Relaxed surfaces of Ti8B14CdSb (Pmn21)

Miller indices refer to the conventional cell with roughly a = 3.0 Å, b = 30.0 Å, c = 5.3 Å. A slab's termination, or an adsorbate's site, needn't be the most stable one. Unless it was free, the lattice is the bulk crystal's, which may come from another functional.

A (110) slab (112 B, 8 Cd, 8 Sb and 64 Ti atoms), relaxed in r2SCAN:
192
Lattice="5.2745 0 0 0 30.0989 0 0 0 28.0434" pbc="T T F"
Cd 3.344 17.47 6.55
Ti 0.045 19.415 7.379
B 1.788 20.683 7.705
B 3.505 20.681 7.702
Ti 5.264 22.283 7.895
B 1.789 23.789 8.099
B 3.489 23.798 8.101
Sb 0.827 16.849 8.181
Ti 5.273 25.37 8.232
B 3.483 26.949 8.444
B 1.795 26.95 8.444
Ti 0 28.545 8.568
B 1.794 0.031 8.785
B 3.482 0.033 8.786
Ti 0.001 1.63 8.913
Ti 2.649 18.977 8.933
B 1.793 3.218 9.132
B 3.481 3.216 9.135
B 0.883 20.485 9.186
B 4.407 20.468 9.178
Ti 5.271 4.815 9.267
Ti 2.648 22.043 9.388
B 1.782 6.38 9.478
B 3.481 6.387 9.479
Ti 5.268 7.93 9.616
B 0.878 23.635 9.563
B 4.401 23.638 9.567
Ti 2.64 25.203 9.741
B 1.758 9.531 9.763
B 3.486 9.515 9.786
Ti 5.247 10.882 9.778
Sb 3.552 13.258 9.829
Cd 3.493 16.255 9.884
B 0.876 26.798 9.894
B 4.401 26.799 9.895
Ti 2.638 28.383 10.074
B 0.875 29.975 10.233
B 4.401 29.975 10.233
Ti 2.638 1.465 10.418
Ti 5.26 18.706 10.47
B 0.874 3.055 10.58
B 4.4 3.053 10.581
B 1.76 20.205 10.689
B 3.526 20.231 10.69
Ti 2.636 4.649 10.772
B 0.873 6.221 10.94
B 4.397 6.223 10.941
Ti 0.003 21.836 10.918
Ti 2.633 7.82 11.104
B 1.757 23.44 11.078
B 3.521 23.444 11.078
Cd 0.891 13.36 11.224
B 0.866 9.394 11.254
B 4.387 9.421 11.273
Ti 2.594 10.921 11.319
Ti 0.002 25.032 11.263
B 1.756 26.627 11.417
B 3.521 26.627 11.417
Ti 0.002 28.218 11.6
Sb 0.906 16.304 11.715
B 1.756 29.808 11.757
B 3.52 29.808 11.757
Ti 0 1.296 11.943
Ti 2.664 18.493 12.025
B 1.755 2.892 12.104
B 3.52 2.89 12.104
B 0.885 20.028 12.208
B 4.403 20.018 12.206
Ti 0 4.484 12.298
Ti 2.641 21.642 12.407
B 1.755 6.079 12.459
B 3.518 6.077 12.46
B 0.883 23.266 12.58
B 4.394 23.265 12.58
Ti 5.272 7.687 12.654
B 1.759 9.306 12.786
B 3.518 9.298 12.79
Ti 2.638 24.863 12.766
Ti 0.032 10.809 12.927
B 0.882 26.461 12.925
B 4.394 26.459 12.925
Sb 3.597 13.085 12.978
Ti 2.638 28.052 13.109
Cd 3.54 15.973 13.342
B 0.882 29.643 13.267
B 4.394 29.642 13.267
Ti 2.638 1.131 13.452
B 0.882 2.726 13.612
B 4.394 2.726 13.612
Ti 5.258 18.333 13.585
B 1.76 19.842 13.725
B 3.522 19.871 13.732
Ti 2.638 4.322 13.8
Ti 0.003 21.479 13.889
B 0.882 5.92 13.964
B 4.394 5.924 13.964
B 1.757 23.096 14.079
B 3.519 23.1 14.08
Ti 2.641 7.542 14.154
Ti 0.001 24.698 14.244
B 0.885 9.15 14.311
B 4.397 9.179 14.318
B 1.756 26.294 14.432
B 3.519 26.294 14.432
Ti 2.62 10.687 14.459
Ti 0.001 27.889 14.592
Cd 0.903 13.048 14.701
B 1.757 29.477 14.777
B 3.519 29.477 14.777
Ti 0 0.968 14.934
B 1.757 2.561 15.119
B 3.52 2.56 15.119
Sb 0.96 15.936 15.066
Ti 2.669 18.212 15.116
Ti 0.001 4.158 15.278
B 0.881 19.723 15.253
B 4.396 19.715 15.258
Ti 2.635 21.334 15.39
B 1.757 5.756 15.463
B 3.52 5.755 15.464
Ti 0.004 7.378 15.636
B 0.88 22.944 15.584
B 4.392 22.941 15.584
Ti 2.637 24.537 15.746
B 1.766 9.002 15.838
B 3.522 8.993 15.836
B 0.883 26.13 15.939
B 4.392 26.129 15.939
Ti 0.027 10.527 16.019
Ti 2.638 27.725 16.101
Sb 3.544 12.717 16.329
B 0.883 29.312 16.286
B 4.393 29.311 16.286
Ti 2.639 0.802 16.443
B 0.884 2.393 16.626
B 4.393 2.393 16.626
Ti 5.231 18.099 16.724
Ti 2.639 3.989 16.78
Cd 3.529 15.66 16.819
B 1.75 19.6 16.77
B 3.503 19.627 16.79
Ti 5.27 21.201 16.939
B 0.884 5.577 16.965
B 4.394 5.58 16.966
Ti 2.64 7.185 17.126
B 1.76 22.798 17.102
B 3.51 22.799 17.104
Ti 5.274 24.372 17.271
B 0.889 8.79 17.354
B 4.397 8.815 17.355
B 1.763 25.968 17.462
B 3.511 25.966 17.463
Ti 2.623 10.314 17.573
Ti 0.001 27.556 17.626
B 1.764 29.144 17.81
B 3.513 29.145 17.81
Ti 0.001 0.638 17.969
B 1.764 2.221 18.148
B 3.513 2.223 18.149
Cd 0.856 12.765 18.16
Sb 0.915 15.763 18.215
Ti 0.003 3.818 18.302
Ti 2.61 18.139 18.265
B 0.849 19.506 18.257
B 4.395 19.49 18.28
Ti 2.631 21.09 18.428
B 1.763 5.382 18.477
B 3.516 5.386 18.48
B 0.844 22.633 18.564
B 4.419 22.641 18.565
Ti 0.011 6.977 18.655
Ti 2.634 24.206 18.777
B 3.521 8.535 18.858
B 1.769 8.553 18.865
B 0.843 25.805 18.909
B 4.43 25.803 18.911
Ti 0.012 10.044 19.11
Ti 2.638 27.391 19.13
B 0.845 28.988 19.257
B 4.431 28.989 19.259
Ti 2.638 0.475 19.475
B 0.846 2.071 19.599
B 4.432 2.071 19.6
Ti 2.636 3.65 19.812
B 0.852 5.223 19.942
B 4.427 5.232 19.945
Sb 3.464 12.172 19.862
Ti 2.627 6.738 20.149
B 0.867 8.34 20.341
B 4.425 8.338 20.338
Ti 2.682 9.606 20.665
Cd 0.706 11.551 21.494

A (151) slab (140 B, 10 Cd, 10 Sb and 80 Ti atoms), relaxed in r2SCAN with the first 82 atoms held:
240
Lattice="6.0904 0 0 1.5222 32.7191 0 0 0 26.6312" pbc="T T F"
B 3.044 6.595 11.237
B 6.089 6.594 11.237
Cd 1.528 17.49 11.236
Sb 4.594 17.566 11.283
B 3.044 25.065 11.686
B 6.089 25.065 11.686
Ti 1.52 23.233 11.839
Ti 4.567 23.233 11.841
B 1.521 32.011 11.864
B 4.567 32.011 11.864
B 1.521 6.238 12.041
B 4.567 6.237 12.04
B 3.044 21.399 11.993
B 6.087 21.393 11.989
Ti 3.044 30.184 12.02
Ti 6.089 30.184 12.019
Ti 3.044 4.408 12.195
Ti 6.089 4.408 12.195
B 1.522 28.36 12.177
B 4.567 28.36 12.177
Ti 1.527 11.295 12.35
Ti 4.557 11.308 12.346
B 1.522 2.588 12.355
B 4.567 2.588 12.355
B 3.044 9.55 12.539
B 6.087 9.556 12.54
Sb 6.117 13.724 12.473
Cd 3.05 13.81 12.497
B 1.521 21.054 12.802
B 4.565 21.056 12.802
Ti 3.034 19.291 12.979
Ti 6.094 19.297 12.992
B 3.044 28.007 12.982
B 6.089 28.007 12.982
Ti 1.521 26.186 13.141
Ti 4.567 26.186 13.141
B 3.044 2.233 13.159
B 6.089 2.233 13.159
Ti 1.522 0.41 13.317
Ti 4.567 0.41 13.317
B 1.521 9.186 13.338
B 4.565 9.185 13.337
B 3.044 24.354 13.294
B 6.089 24.354 13.295
Ti 3.045 7.361 13.496
Ti 6.088 7.362 13.495
B 1.521 31.302 13.473
B 4.567 31.302 13.473
Cd 6.096 16.427 13.65
B 1.521 5.532 13.651
B 4.567 5.531 13.65
Sb 3.072 16.503 13.697
B 1.521 24.002 14.1
B 4.566 24.002 14.1
Ti 3.045 22.17 14.254
Ti 6.088 22.17 14.253
B 3.044 30.948 14.277
B 6.089 30.948 14.277
B 1.522 20.336 14.407
B 4.565 20.33 14.403
Ti 1.522 29.121 14.433
Ti 4.567 29.121 14.433
B 3.044 5.175 14.454
B 6.089 5.175 14.454
Ti 1.522 3.345 14.609
Ti 4.567 3.345 14.609
B 3.044 27.297 14.591
B 6.089 27.297 14.591
B 3.045 1.525 14.768
B 6.09 1.525 14.768
Ti 3.034 10.245 14.759
Ti 6.095 10.232 14.763
Cd 1.528 12.747 14.911
Sb 4.595 12.661 14.887
B 1.522 8.487 14.952
B 4.565 8.494 14.954
B 3.042 19.993 15.215
B 6.089 19.991 15.215
Ti 1.511 18.228 15.393
Ti 4.572 18.234 15.405
B 1.521 26.944 15.395
B 4.567 26.944 15.395
Sb 3.165 15.772 7.089
Cd 6.185 15.964 7.161
Ti 3.045 6.406 7.506
Ti 6.091 6.406 7.506
Ti 1.531 13.34 7.459
Ti 4.602 13.327 7.477
B 1.523 4.774 7.623
B 4.568 4.776 7.623
B 1.52 30.334 7.612
B 4.566 30.334 7.612
B 3.053 11.794 7.797
B 6.101 11.755 7.778
Ti 3.024 21.63 8.141
Ti 6.072 21.705 8.103
B 1.533 23.158 8.088
B 4.521 23.162 8.082
B 3.043 30.101 8.065
B 6.088 30.104 8.066
Sb 6.364 18.977 8.237
B 3.045 4.308 8.261
B 6.09 4.308 8.261
B 1.526 11.291 8.443
B 4.574 11.273 8.424
Ti 1.521 28.187 8.381
Ti 4.564 28.188 8.383
Ti 1.522 2.491 8.559
Ti 4.567 2.491 8.559
Cd 3.258 18.495 8.574
B 3.041 26.568 8.574
B 6.086 26.569 8.574
B 3.044 0.801 8.732
B 6.09 0.802 8.732
Ti 3.049 9.486 8.731
Ti 6.091 9.49 8.726
B 1.524 7.648 8.801
B 4.568 7.649 8.803
B 1.518 26.09 9.19
B 4.564 26.09 9.19
B 1.522 0.374 9.404
B 4.567 0.373 9.403
Ti 3.036 24.277 9.416
Ti 6.083 24.28 9.398
B 3.045 7.293 9.613
B 6.091 7.294 9.612
B 1.516 22.479 9.639
B 4.556 22.478 9.632
Ti 1.521 31.276 9.628
Ti 4.566 31.276 9.628
B 3.043 29.411 9.746
B 6.088 29.412 9.746
Ti 1.522 5.479 9.826
Ti 4.568 5.479 9.826
Cd 4.546 15.011 9.831
B 3.045 3.625 9.935
B 6.09 3.624 9.934
Ti 6.059 12.407 9.939
Sb 1.536 14.846 9.886
Ti 3.066 12.378 9.954
B 1.522 10.648 10.121
B 4.569 10.635 10.116
B 3.042 22.103 10.408
B 6.084 22.115 10.406
Ti 1.521 20.347 10.537
Ti 4.57 20.336 10.537
B 1.521 29.055 10.562
B 4.566 29.055 10.562
B 1.522 3.285 10.745
B 4.567 3.285 10.746
Ti 3.043 27.234 10.772
Ti 6.088 27.235 10.772
Ti 3.044 1.474 10.949
Ti 6.09 1.474 10.949
B 3.046 10.25 10.91
B 6.088 10.254 10.91
B 1.52 25.4 10.866
B 4.565 25.4 10.864
Ti 1.521 8.423 11.066
Ti 4.568 8.422 11.066
B 3.044 32.38 11.061
B 6.089 32.38 11.061
B 1.522 1.158 15.572
B 4.567 1.158 15.572
Ti 3.045 25.138 15.558
Ti 6.09 25.138 15.56
B 6.081 8.125 15.743
B 1.524 23.31 15.715
B 4.569 23.31 15.715
Ti 1.521 32.064 15.682
Ti 4.566 32.063 15.682
B 3.039 8.135 15.752
Ti 1.518 6.305 15.859
Ti 4.564 6.304 15.859
B 3.044 30.252 15.885
B 6.089 30.251 15.885
B 3.042 4.484 16.066
B 6.087 4.484 16.067
Cd 4.714 15.326 16.304
Sb 1.663 15.459 16.4
B 3.047 22.954 16.516
B 6.093 22.952 16.516
Ti 1.526 21.132 16.621
Ti 4.571 21.133 16.618
B 1.521 29.913 16.697
B 4.567 29.913 16.697
B 3.053 19.296 16.81
B 6.101 19.299 16.812
Ti 3.044 28.057 16.805
Ti 6.09 28.057 16.805
B 1.519 4.13 16.884
B 4.564 4.131 16.885
Ti 3.043 2.268 17.009
Ti 6.088 2.267 17.009
B 1.523 26.25 17.016
B 4.568 26.251 17.016
Ti 1.483 9.166 17.125
Ti 4.566 9.17 17.147
B 1.522 0.446 17.229
B 4.566 0.446 17.229
B 3.034 7.478 17.443
B 6.078 7.469 17.442
B 1.536 19.008 17.615
B 4.583 19.011 17.608
Sb 2.934 11.374 17.7
Cd 5.982 11.75 17.798
B 3.046 25.892 17.828
B 6.091 25.892 17.828
B 3.044 0.015 17.898
B 6.089 0.015 17.897
Ti 1.526 24.069 17.898
Ti 4.571 24.072 17.896
B 1.514 7.02 18.056
B 4.555 7.02 18.058
Ti 3.107 17.282 18.096
Ti 6.097 17.276 18.095
Ti 3.044 31.046 18.072
Ti 6.089 31.046 18.073
Ti 3.039 5.355 18.239
Ti 6.081 5.352 18.244
B 3.053 22.275 18.191
B 6.098 22.276 18.192
B 1.522 29.234 18.375
B 4.567 29.234 18.375
B 1.519 3.449 18.569
B 4.564 3.451 18.571
Cd 2.785 14.061 18.809
B 1.533 21.831 18.828
B 4.577 21.831 18.827
B 3.041 3.227 19.028
B 6.087 3.226 19.029
Sb 5.627 14.568 19.026
Ti 3.059 20.113 19.049
B 3.044 28.769 19.01
B 6.089 28.769 19.011
Ti 6.105 20.119 19.055
Ti 1.522 27.133 19.123
Ti 4.568 27.133 19.123
B 1.566 18.397 19.198
B 4.604 18.45 19.212

A (131) slab (112 B, 8 Cd, 8 Sb and 64 Ti atoms), relaxed in r2SCAN with the first 92 atoms held:
192
Lattice="6.0904 0 0 -1.5228 30.972 0 0 0 27.4536" pbc="T T F"
B 1.522 0.225 11.547
B 4.567 0.225 11.547
B -0.001 3.557 11.518
B 3.044 3.557 11.518
B -0.003 10.226 11.461
B 3.044 10.228 11.462
B 1.521 21.194 11.631
B 4.565 21.196 11.631
B -0.001 24.531 11.604
B 3.044 24.53 11.604
Ti 4.568 8.449 11.902
Ti 1.52 8.45 11.901
Ti 1.522 29.416 11.986
Ti 4.567 29.416 11.986
Ti 0.004 19.487 12.093
Ti 3.034 19.479 12.082
B -0.001 6.666 12.34
B 3.044 6.667 12.34
B 1.521 3.332 12.368
B 4.567 3.332 12.368
Sb 0.027 13.901 12.449
B -0.001 27.64 12.426
B 3.044 27.64 12.426
Cd 3.05 13.991 12.46
B 1.521 24.308 12.454
B 4.566 24.308 12.455
Ti 1.527 11.483 12.706
Ti 4.557 11.496 12.7
Ti -0.001 1.556 12.808
Ti 3.044 1.556 12.808
Ti -0.003 22.522 12.891
Ti 3.045 22.523 12.893
B 1.521 6.44 13.189
B 4.567 6.439 13.189
B -0.003 9.796 13.165
B 3.044 9.789 13.165
Cd 0.005 16.755 13.19
Sb 3.072 16.838 13.225
B -0.001 30.748 13.247
B 3.044 30.748 13.247
B 1.522 20.734 13.329
B 4.565 20.728 13.326
B 1.521 27.416 13.276
B 4.567 27.416 13.276
Ti -0.001 4.657 13.627
Ti 3.044 4.657 13.627
Ti -0.001 25.642 13.716
Ti 3.044 25.642 13.716
B 1.521 9.554 14.011
B 4.565 9.553 14.01
B 1.522 2.884 14.068
B 4.567 2.883 14.068
B 1.521 30.523 14.097
B 4.567 30.523 14.097
B -0.002 20.52 14.181
B 3.042 20.522 14.181
B 1.521 23.856 14.153
B 4.567 23.857 14.154
Ti -0.002 7.777 14.451
Ti 3.045 7.776 14.452
Ti -0.001 28.742 14.536
Ti 3.044 28.742 14.535
Ti 1.511 18.806 14.632
Ti 4.572 18.814 14.643
B -0.001 2.658 14.917
B 3.044 2.658 14.918
B 1.521 5.994 14.889
B 4.567 5.993 14.889
Sb 4.595 13.228 14.999
Cd 1.528 13.317 15.01
B -0.001 23.634 15.004
B 3.044 23.635 15.004
B 1.522 26.966 14.975
B 4.567 26.966 14.975
Ti 0.004 10.81 15.256
Ti 3.034 10.822 15.25
Ti 1.522 0.883 15.358
Ti 4.567 0.882 15.358
Ti 1.522 21.849 15.442
Ti 4.565 21.849 15.441
B -0.001 5.766 15.739
B 3.044 5.766 15.738
B 1.522 9.115 15.714
B 4.565 9.122 15.715
Cd 4.573 16.082 15.74
Sb 1.549 16.164 15.775
B -0.001 26.742 15.825
B 3.044 26.742 15.825
B 1.522 30.074 15.797
B 4.567 30.074 15.797
B -0.001 20.061 15.879
B 3.042 20.054 15.876
Sb 3.101 15.119 6.826
Cd 0.041 15.302 6.879
Ti 4.576 12.741 7.569
Ti 1.515 12.752 7.557
Cd 3.105 18.329 7.685
Sb 0.09 18.57 7.72
B -0.002 11.257 8.125
B 3.04 11.302 8.139
B 1.521 0.971 8.416
B 4.567 0.971 8.416
B 4.564 10.869 8.838
B -0.001 0.785 8.901
B 3.044 0.785 8.9
B 1.514 10.891 8.853
B 1.521 4.149 9.239
B 4.567 4.146 9.239
Ti -0.002 9.099 9.41
Ti 3.045 9.093 9.415
Ti -0.001 29.954 9.509
Ti 3.044 29.953 9.509
Cd 4.523 14.767 9.617
Ti 4.558 20.14 9.563
Ti 1.537 20.184 9.559
Sb 1.526 14.597 9.746
B -0.001 4.041 9.767
B 3.044 4.041 9.767
B 1.521 7.448 9.839
B 4.566 7.449 9.842
B 1.521 28.332 9.958
B 4.567 28.333 9.958
Ti -0.036 12.199 10.159
Ti 3.063 12.174 10.186
Ti 1.522 2.184 10.281
Ti 4.567 2.183 10.282
Cd 1.471 17.456 10.365
Sb 4.566 17.555 10.545
Ti 1.525 23.156 10.502
Ti 4.564 23.152 10.498
B -0.002 7.127 10.573
B 3.044 7.126 10.571
B 1.519 10.471 10.594
B 4.566 10.464 10.594
B -0.001 0.401 10.673
B 3.044 0.401 10.673
B -0.001 27.999 10.652
B 3.044 27.999 10.653
B 0 21.413 10.754
B 3.046 21.422 10.771
Ti 1.521 5.375 11.104
Ti 4.567 5.376 11.103
Ti 1.521 26.327 11.242
Ti 4.567 26.327 11.244
Ti 1.522 3.983 16.134
Ti 4.567 3.984 16.133
Ti 1.521 24.987 16.214
Ti 4.567 24.985 16.213
B -0.004 8.791 16.475
B 3.046 8.793 16.474
B -0.001 2.236 16.621
B 3.044 2.236 16.621
B 1.522 19.825 16.727
B 4.568 19.827 16.738
B -0.001 23.222 16.708
B 3.044 23.222 16.708
B -0.001 29.862 16.66
B 3.044 29.862 16.66
Ti 1.521 7.128 16.915
Ti 4.567 7.128 16.913
Ti 1.521 28.063 17.012
Ti 4.567 28.064 17.011
Ti 0.01 18.123 17.1
Ti 3.04 18.116 17.126
B 1.522 1.996 17.481
B 4.567 1.995 17.481
B -0.001 5.388 17.513
B 3.044 5.387 17.512
B 1.522 23.027 17.574
B 4.567 23.025 17.569
B -0.001 26.387 17.588
B 3.045 26.387 17.588
Ti -0.001 0.268 17.751
Ti 3.045 0.267 17.752
Ti 0 21.212 17.97
Ti 3.046 21.214 17.967
B 1.522 5.026 18.209
B 4.567 5.026 18.209
B 1.522 26.048 18.272
B 4.567 26.048 18.272
B 1.524 19.316 18.454
B 4.572 19.314 18.475
Ti -0.001 3.425 18.577
Ti 3.044 3.425 18.577
Ti 0.001 24.436 18.725
Ti 3.043 24.436 18.728
B 0.005 19.253 18.987
B 3.046 19.259 18.989
B 1.522 22.638 19.348
B 4.567 22.637 19.341
B -0.002 22.449 19.828
B 3.045 22.442 19.827

A (131) slab (112 B, 8 Cd, 8 Sb and 64 Ti atoms), relaxed in r2SCAN with the first 96 atoms held:
192
Lattice="6.0904 0 0 -1.5228 30.972 0 0 0 28.0021" pbc="T T F"
Ti 1.521 5.33 11.626
Ti 4.567 5.33 11.626
Ti 1.521 26.316 11.715
Ti 4.567 26.316 11.715
B -0.003 10.226 12.009
B 3.044 10.228 12.01
B 1.522 0.225 12.095
B 4.567 0.225 12.095
B -0.001 3.557 12.067
B 3.044 3.557 12.067
B 1.521 21.194 12.18
B 4.565 21.196 12.18
B -0.001 24.531 12.153
B 3.044 24.53 12.152
Ti 1.52 8.45 12.449
Ti 4.568 8.449 12.45
Ti 1.522 29.416 12.534
Ti 4.567 29.416 12.534
Ti 0.004 19.487 12.642
Ti 3.034 19.479 12.631
B 1.521 3.332 12.916
B 4.567 3.332 12.916
B -0.001 6.666 12.888
B 3.044 6.667 12.888
Sb 0.027 13.901 12.998
Cd 3.05 13.991 13.008
B 1.521 24.308 13.003
B 4.566 24.308 13.003
B -0.001 27.64 12.974
B 3.044 27.64 12.974
Ti 4.557 11.496 13.249
Ti 1.527 11.483 13.255
Ti -0.001 1.556 13.357
Ti 3.044 1.556 13.356
Ti -0.003 22.522 13.44
Ti 3.045 22.523 13.441
B 1.521 6.44 13.737
B 4.567 6.439 13.737
B -0.003 9.796 13.714
B 3.044 9.789 13.713
Cd 0.005 16.755 13.739
Sb 3.072 16.838 13.774
B 1.521 27.416 13.824
B 4.567 27.416 13.824
B -0.001 30.748 13.795
B 3.044 30.748 13.795
B 1.522 20.734 13.877
B 4.565 20.728 13.874
Ti -0.001 4.657 14.176
Ti 3.044 4.657 14.176
Ti -0.001 25.642 14.265
Ti 3.044 25.642 14.265
B 1.522 2.884 14.616
B 4.567 2.883 14.616
B 1.521 9.554 14.56
B 4.565 9.553 14.559
B 1.521 30.523 14.645
B 4.567 30.523 14.645
B -0.002 20.52 14.73
B 3.042 20.522 14.729
B 1.521 23.856 14.702
B 4.567 23.857 14.702
Ti -0.002 7.777 14.999
Ti 3.045 7.776 15
Ti -0.001 28.742 15.084
Ti 3.044 28.742 15.084
Ti 1.511 18.806 15.18
Ti 4.572 18.814 15.191
B 1.521 5.994 15.438
B 4.567 5.993 15.438
B -0.001 2.658 15.466
B 3.044 2.658 15.466
Sb 4.595 13.228 15.548
B 1.522 26.966 15.524
B 4.567 26.966 15.524
Cd 1.528 13.317 15.558
B -0.001 23.634 15.552
B 3.044 23.635 15.553
Ti 0.004 10.81 15.804
Ti 3.034 10.822 15.799
Ti 1.522 0.883 15.906
Ti 4.567 0.882 15.906
Ti 1.522 21.849 15.991
Ti 4.565 21.849 15.989
B -0.001 5.766 16.287
B 3.044 5.766 16.287
B 1.522 9.115 16.263
B 4.565 9.122 16.263
Cd 4.573 16.082 16.289
Sb 1.549 16.164 16.323
B 1.522 30.074 16.345
B 4.567 30.074 16.345
B -0.001 20.061 16.427
B 3.042 20.054 16.424
B -0.001 26.742 16.374
B 3.044 26.742 16.374
Sb 3.139 15.1 7.331
Cd 0.063 15.288 7.403
Ti 1.519 9.697 7.502
Ti 4.566 9.688 7.5
B -0.001 8.089 7.867
B 3.044 8.086 7.866
Ti 4.575 12.779 8.147
Ti 1.513 12.818 8.174
Cd 3.11 18.375 8.224
Sb 0.097 18.578 8.261
B 1.522 7.73 8.565
B 4.566 7.726 8.562
B -0.001 11.112 8.593
B 3.043 11.125 8.586
B 1.521 0.994 8.968
B 4.567 0.995 8.968
Ti 0 5.98 9.141
Ti 3.043 5.981 9.141
B 4.563 10.882 9.449
B -0.001 0.841 9.454
B 3.044 0.842 9.454
B 1.518 10.894 9.452
B 1.521 4.335 9.568
B 4.567 4.335 9.568
Ti 0.002 9.136 9.944
Ti 3.039 9.133 9.944
Ti 4.561 20.143 10.111
Ti 1.538 20.193 10.103
Ti -0.001 29.976 10.059
Ti 3.044 29.976 10.059
Cd 4.51 14.786 10.166
B -0.001 4.008 10.302
B 3.044 4.008 10.302
B 1.521 7.321 10.333
B 4.566 7.32 10.331
Sb 1.513 14.604 10.304
B 1.521 28.349 10.497
B 4.567 28.348 10.497
Ti -0.036 12.183 10.669
Ti 3.058 12.166 10.686
Ti 1.522 2.249 10.808
Ti 4.567 2.249 10.807
Cd 1.472 17.466 10.903
Ti 1.526 23.155 11.048
Ti 4.564 23.15 11.045
Sb 4.567 17.558 11.091
B -0.001 0.432 11.226
B 3.044 0.432 11.225
B -0.001 7.098 11.183
B 3.044 7.098 11.183
B 1.518 10.492 11.178
B 4.564 10.481 11.177
B -0.001 28.009 11.195
B 3.044 28.009 11.195
B 0 21.412 11.302
B 3.047 21.422 11.321
Ti 1.522 4.051 16.656
Ti 4.566 4.052 16.657
B -0.002 8.921 16.816
B 3.044 8.925 16.817
Ti 1.521 24.989 16.765
Ti 4.567 24.987 16.764
B -0.001 2.288 17.248
B 3.044 2.289 17.249
B -0.001 29.86 17.205
B 3.044 29.86 17.205
B 1.522 19.824 17.276
B 4.568 19.827 17.287
B -0.001 23.224 17.257
B 3.044 23.224 17.258
Ti 0.009 18.123 17.648
Ti 1.522 28.073 17.56
Ti 4.567 28.074 17.558
Ti 3.041 18.116 17.675
B 1.522 1.92 17.955
B 4.567 1.921 17.955
B 1.522 23.028 18.123
B 4.567 23.027 18.118
B -0.002 26.386 18.133
B 3.045 26.386 18.134
Ti -0.001 0.316 18.307
Ti 3.044 0.316 18.307
Ti 0 21.213 18.518
Ti 3.046 21.215 18.514
B 1.522 26.052 18.824
B 4.567 26.052 18.824
B 1.524 19.316 19.002
B 4.572 19.315 19.023
Ti 0.001 24.44 19.275
Ti 3.042 24.44 19.278
B 0.005 19.254 19.536
B 3.046 19.26 19.538
B 1.522 22.639 19.897
B 4.567 22.638 19.89
B -0.002 22.449 20.377
B 3.045 22.442 20.375
